Relaxed surfaces of Gd2Pd2O7 (Fd-3m)

Miller indices refer to the conventional cell with roughly a = 10.2 Å. A slab's termination, or an adsorbate's site, needn't be the most stable one. Unless it was free, the lattice is the bulk crystal's, which may come from another functional.

A (111) slab (8 Gd, 28 O and 8 Pd atoms, net moment 2.6 μB), relaxed in r2SCAN with the first 19 atoms held:
44
Lattice="7.2356 0 0 -3.6178 6.2663 0 0 0 25.7188" pbc="T T F"
O -1.809 5.222 10.414
Gd 1.809 1.044 11.152
Pd 5.427 1.044 11.152
Gd 0 4.178 11.152
Gd 3.618 4.178 11.152
O 1.809 3.133 11.891
O 3.9 0.163 12.121
O 6.954 0.163 12.121
O 5.427 2.808 12.121
O 1.809 0.719 13.598
O -0.282 4.34 13.598
O 3.9 4.34 13.598
Pd 0 0 14.106
Pd 3.618 0 14.106
Pd -1.809 3.133 14.106
Gd 1.809 3.133 14.106
O -0.282 1.926 14.615
O 3.9 1.926 14.615
O 1.809 5.547 14.615
O 3.903 0.174 7.694
O 6.916 0.185 7.728
O 5.419 2.799 7.694
Pd 3.65 2.07 8.228
Gd -1.827 5.232 8.181
Pd -0.072 2.071 8.261
Pd 1.788 5.294 8.261
O 1.794 1.332 8.691
O 0.223 4.049 8.699
O 3.362 4.047 8.691
O -0.272 1.927 10.229
O 3.895 1.929 10.242
O 1.813 5.538 10.229
O -1.796 3.447 16.062
O -3.345 6.108 16.054
O -0.265 6.098 16.062
O 1.766 3.158 16.318
Pd -1.843 5.242 17.036
Gd -0.007 2.005 17.054
Gd 3.633 2.08 17.096
Gd 1.878 5.27 17.054
O 5.426 1.045 17.82
O 1.79 0.783 17.924
O 3.835 4.325 17.924
O -0.322 4.364 17.934

A (110) slab (12 Gd, 42 O and 12 Pd atoms), relaxed in r2SCAN:
66
Lattice="7.2356 0 0 0 10.2327 0 0 0 26.797" pbc="T T F"
O 0.188 3.814 7.806
O 3.429 3.814 7.805
Gd 5.428 2.529 8.058
Pd 1.809 2.63 8.174
O 0.32 1.321 8.366
O 3.299 1.322 8.367
Gd 3.631 5.194 9.685
Gd 7.222 5.194 9.685
O 1.809 6.383 9.699
O 5.427 6.687 9.73
O 5.427 0.908 9.763
O 5.427 3.773 9.782
Pd 0.054 0.1 9.859
Pd 3.564 0.1 9.859
O 1.809 3.496 9.877
O 1.809 9.502 9.862
O 3.891 8.915 11.288
O 6.963 8.915 11.287
O 0.265 1.277 11.382
O 3.353 1.277 11.382
Gd 1.809 7.65 11.47
Pd 1.809 2.559 11.625
Gd 5.427 2.6 11.63
Pd 5.427 7.597 11.551
O 0.297 3.83 11.878
O 3.321 3.83 11.878
O 3.891 6.363 11.867
O 6.963 6.363 11.867
O 5.427 1.234 13.398
O 1.809 1.661 13.399
O 5.427 4.236 13.398
Pd 0.016 5.113 13.398
Pd 3.602 5.113 13.399
O 1.809 5.992 13.399
O 5.427 8.491 13.399
O 1.809 8.887 13.399
Gd 3.665 10.061 13.399
Gd 7.188 10.061 13.399
O 0.297 3.83 14.919
O 3.321 3.83 14.919
O 3.891 6.364 14.93
O 6.963 6.364 14.93
Pd 1.809 2.559 15.172
Gd 5.427 2.601 15.166
Pd 5.427 7.596 15.246
Gd 1.809 7.65 15.327
O 0.265 1.277 15.415
O 3.353 1.277 15.415
O 3.891 8.916 15.51
O 6.963 8.916 15.51
Pd 0.054 0.1 16.938
Pd 3.564 0.1 16.938
O 1.809 3.497 16.92
O 1.809 9.503 16.935
O 5.427 0.909 17.035
O 5.427 3.773 17.015
Gd 3.632 5.195 17.111
Gd 7.222 5.195 17.111
O 1.809 6.383 17.097
O 5.427 6.687 17.067
O 0.319 1.323 18.431
O 3.299 1.322 18.431
Pd 1.809 2.631 18.623
Gd 5.426 2.53 18.739
O 0.189 3.815 18.991
O 3.429 3.815 18.991

A (331) slab (20 Gd, 70 O and 20 Pd atoms, net moment 1.5 μB), relaxed in r2SCAN with the first 42 atoms held:
110
Lattice="7.2356 0 0 3.6178 15.7697 0 0 0 26.8965" pbc="T T F"
O 1.809 6.667 11.394
Pd 3.618 5.81 11.596
Pd 7.236 5.81 11.596
Gd 5.427 13.695 11.596
Pd 9.045 13.695 11.596
O 5.427 4.953 11.798
O 3.336 12.514 12.164
O 7.517 12.514 12.164
O 1.809 2.463 12.385
O 5.427 2.075 12.477
Gd 3.618 0.83 12.77
Gd 7.236 0.83 12.77
O 3.9 7.405 12.789
O 6.954 7.405 12.789
Pd 5.427 8.715 12.77
Gd 9.045 8.715 12.77
O 3.9 10.024 12.751
O 6.954 10.024 12.751
O 5.427 15.355 13.063
O 9.045 14.967 13.155
O 3.336 4.915 13.376
O 7.517 4.915 13.376
O 5.427 12.477 13.742
Pd 1.809 3.735 13.944
Gd 5.427 3.735 13.944
Pd 3.618 11.62 13.944
Pd 7.236 11.62 13.944
O 9.045 10.763 14.146
O 3.336 2.555 14.511
O 7.517 2.555 14.511
O 5.427 8.273 14.733
O 1.809 7.885 14.824
O 3.9 0.065 15.098
O 6.954 0.065 15.098
Gd 3.618 6.64 15.118
Gd 7.236 6.64 15.118
O 3.336 13.215 15.137
O 7.517 13.215 15.137
Gd 5.427 14.525 15.118
Pd 9.045 14.525 15.118
O 5.427 5.395 15.411
O 1.809 5.007 15.502
O 1.808 6.2 7.701
O 5.449 6.588 7.755
O 3.393 11.729 8.119
O 7.464 11.728 8.118
Gd 5.432 12.979 8.096
O 3.314 14.243 8.091
O 7.545 14.244 8.091
Pd 9.045 12.927 8.223
O 5.43 3.808 8.317
Gd 3.538 4.951 8.261
Gd 7.312 4.951 8.26
O 1.801 3.405 8.458
O 3.877 8.969 8.709
O 6.979 8.971 8.708
O 5.427 0.762 9.132
Gd 1.805 7.857 9.146
Pd 5.429 7.861 9.25
Pd 7.283 15.723 9.317
Pd 10.808 15.723 9.317
O 5.428 14.907 9.416
O 3.879 6.654 9.822
O 6.976 6.654 9.824
O 5.428 12.098 10.047
O 9.045 12.399 10.086
Gd 3.648 10.689 10.233
Gd 7.208 10.689 10.233
Gd 5.427 2.858 10.315
Pd 1.807 2.917 10.417
O 3.344 4.191 10.443
O 7.507 4.191 10.444
O 3.346 1.598 10.453
O 7.506 1.598 10.455
O 9.046 9.54 10.681
O 5.428 9.15 10.798
O 7.495 14.869 11.054
O 10.594 14.868 11.054
O 3.884 10.742 15.702
O 6.968 10.742 15.702
O 5.427 2.51 16.107
Pd 3.624 1.641 16.315
Pd 7.229 1.642 16.314
Pd 5.426 9.628 16.276
Gd 9.045 9.587 16.406
O 1.808 0.794 16.514
O 3.893 8.428 16.809
O 6.956 8.427 16.809
O 9.045 13.996 17.004
O 5.428 13.782 17.18
Pd 1.81 4.426 17.34
O 3.379 5.7 17.396
O 7.476 5.699 17.398
O 3.321 3.214 17.481
O 7.534 3.215 17.48
Gd 5.428 4.47 17.469
Gd 3.632 12.409 17.533
Gd 7.221 12.409 17.529
O 5.427 10.934 17.828
O 9.044 11.235 17.808
O 3.936 0.705 18.036
O 6.914 0.709 18.037
Pd 3.616 7.366 18.499
Pd 7.234 7.368 18.498
O 9.042 8.124 18.476
Pd 9.045 15.232 18.453
Gd 5.421 15.402 18.557
O 5.426 6.613 18.785
O 3.424 14.164 19.084
O 7.434 14.164 19.084

A (211) slab (20 Gd, 70 O and 20 Pd atoms), relaxed in r2SCAN with the first 40 atoms held:
110
Lattice="7.2356 0 0 0 17.7236 0 0 0 25.8238" pbc="T T F"
O 3.9 5.399 10.986
O 6.954 5.399 10.986
O 3.9 9.83 10.986
O 6.954 9.83 10.986
O 1.809 11.307 11.542
O 1.809 15.738 11.542
Pd 1.809 0 11.868
Gd 5.427 0 11.868
O 5.427 2.215 11.868
Gd 1.809 8.862 11.868
Pd 5.427 8.862 11.868
O 5.427 15.508 11.868
O 1.809 1.985 12.193
O 1.809 6.416 12.193
O 3.9 7.893 12.749
O 6.954 7.893 12.749
O 3.9 12.324 12.749
O 6.954 12.324 12.749
Pd 0 5.908 12.912
Pd 3.618 5.908 12.912
Gd 0 14.77 12.912
Gd 3.618 14.77 12.912
O 0.282 3.922 13.075
O 3.336 3.922 13.075
O 0.282 17.215 13.075
O 3.336 17.215 13.075
O 5.427 5.399 13.631
O 5.427 9.83 13.631
Pd 1.809 2.954 13.956
Gd 5.427 2.954 13.956
O 1.809 9.6 13.956
Gd 1.809 11.816 13.956
Pd 5.427 11.816 13.956
O 1.809 14.031 13.956
O 5.427 0.508 14.282
O 5.427 13.801 14.282
O 0.282 1.985 14.838
O 3.336 1.985 14.838
O 0.282 6.416 14.838
O 3.336 6.416 14.838
O 5.427 9.621 7.555
O 1.809 0.158 8.01
Gd 5.428 11.666 7.951
O 1.812 13.664 8.178
Pd 5.426 2.188 8.272
O 0.016 1.926 8.584
O 3.601 1.927 8.585
O 3.838 6.532 8.617
O 7.018 6.532 8.617
Pd 0.127 17.645 8.835
Pd 3.491 17.645 8.835
Gd 3.763 8.807 8.854
Gd 7.092 8.806 8.853
O 0.112 11.22 8.863
O 3.505 11.22 8.864
O 0.231 15.697 8.958
O 3.388 15.697 8.957
O 5.427 3.839 9.477
O 5.427 17.239 9.507
Gd 1.808 5.943 9.721
O 1.81 8.284 9.678
O 1.809 3.821 9.826
Pd 5.427 5.944 9.75
Pd 1.809 14.722 9.75
Gd 5.427 14.863 9.789
O 5.427 7.89 10.138
O 5.427 12.416 10.127
O 0.289 0.507 10.71
O 3.329 0.508 10.71
O 0.278 13.784 10.653
O 3.341 13.784 10.653
Gd 0.044 3.053 10.775
Gd 3.574 3.053 10.774
Pd 3.63 11.798 10.793
Pd 7.224 11.798 10.793
Pd 0.031 0.016 14.969
Pd 3.587 0.016 14.969
O 3.903 11.265 15.11
O 6.95 11.265 15.11
Gd 0.086 8.748 15.175
Gd 3.531 8.747 15.176
O 3.892 15.744 15.151
O 6.962 15.744 15.151
O 1.809 17.142 15.593
O 1.809 3.898 15.687
Gd 5.429 5.81 16.024
Pd 1.808 5.891 16.027
Pd 5.427 14.75 16.043
Gd 1.809 14.838 16.051
O 5.425 3.551 16.153
O 1.808 7.84 16.338
O 5.427 8.071 16.334
O 1.809 12.348 16.289
O 3.831 13.823 16.806
O 7.023 13.823 16.805
O 3.89 0.538 16.897
O 6.963 0.539 16.897
Pd 3.675 11.882 16.927
Pd 7.179 11.883 16.927
Gd 0.204 3.076 17.055
Gd 3.415 3.075 17.054
O 0.183 5.35 17.181
O 3.43 5.351 17.182
O 0.099 9.932 17.263
O 3.52 9.932 17.264
Pd 5.427 17.444 17.42
O 5.427 11.609 17.76
O 5.427 15.694 17.791
Gd 5.427 9.36 18.064
O 1.814 2.558 18.29
